Relaxed surfaces of Ta2O5 (I4/mmm)

Miller indices refer to the conventional cell with roughly a = 20.4 Å, c = 3.8 Å. A slab's termination, or an adsorbate's site, needn't be the most stable one. Unless it was free, the lattice is the bulk crystal's, which may come from another functional.

A (110) slab (40 O and 16 Ta atoms), relaxed in r2SCAN:
56
Lattice="3.8078 0 0 1.9039 14.431 0 0 0 27.5664" pbc="T T F"
O 3.808 2.065 7.486
O 1.904 12.366 7.486
O 1.904 4.063 7.562
O 3.808 6.374 7.578
O 1.904 8.057 7.578
O 3.808 10.368 7.562
O 1.904 0 7.706
Ta 1.904 1.91 7.982
Ta 1.904 5.816 7.999
Ta 3.808 8.615 7.999
Ta 3.808 12.521 7.982
O 1.904 2.038 9.744
O 3.808 12.393 9.744
O 1.904 5.884 9.768
O 3.808 8.547 9.768
O 1.904 0 11.725
O 3.808 2.09 11.697
O 3.808 6.335 11.73
O 1.904 8.096 11.73
O 1.904 12.341 11.697
O 1.904 4.014 11.808
O 3.808 10.417 11.808
Ta 1.904 1.893 11.885
Ta 1.904 5.792 11.894
Ta 3.808 8.639 11.894
Ta 3.808 12.539 11.885
O 1.904 1.952 13.783
O 1.904 5.982 13.783
O 3.808 8.449 13.783
O 3.808 12.479 13.783
Ta 1.904 1.893 15.682
Ta 1.904 5.792 15.673
Ta 3.808 8.639 15.673
Ta 3.808 12.539 15.682
O 1.904 0 15.841
O 1.904 4.014 15.758
O 3.808 6.335 15.836
O 1.904 8.096 15.836
O 3.808 10.417 15.758
O 3.808 2.09 15.87
O 1.904 12.341 15.87
O 1.904 2.038 17.823
O 1.904 5.884 17.799
O 3.808 8.547 17.799
O 3.808 12.393 17.823
Ta 1.904 1.91 19.584
Ta 1.904 5.816 19.567
Ta 3.808 8.615 19.567
Ta 3.808 12.521 19.584
O 1.904 0 19.861
O 1.904 4.063 20.004
O 3.808 6.374 19.988
O 1.904 8.057 19.988
O 3.808 10.368 20.004
O 3.808 2.065 20.081
O 1.904 12.366 20.081
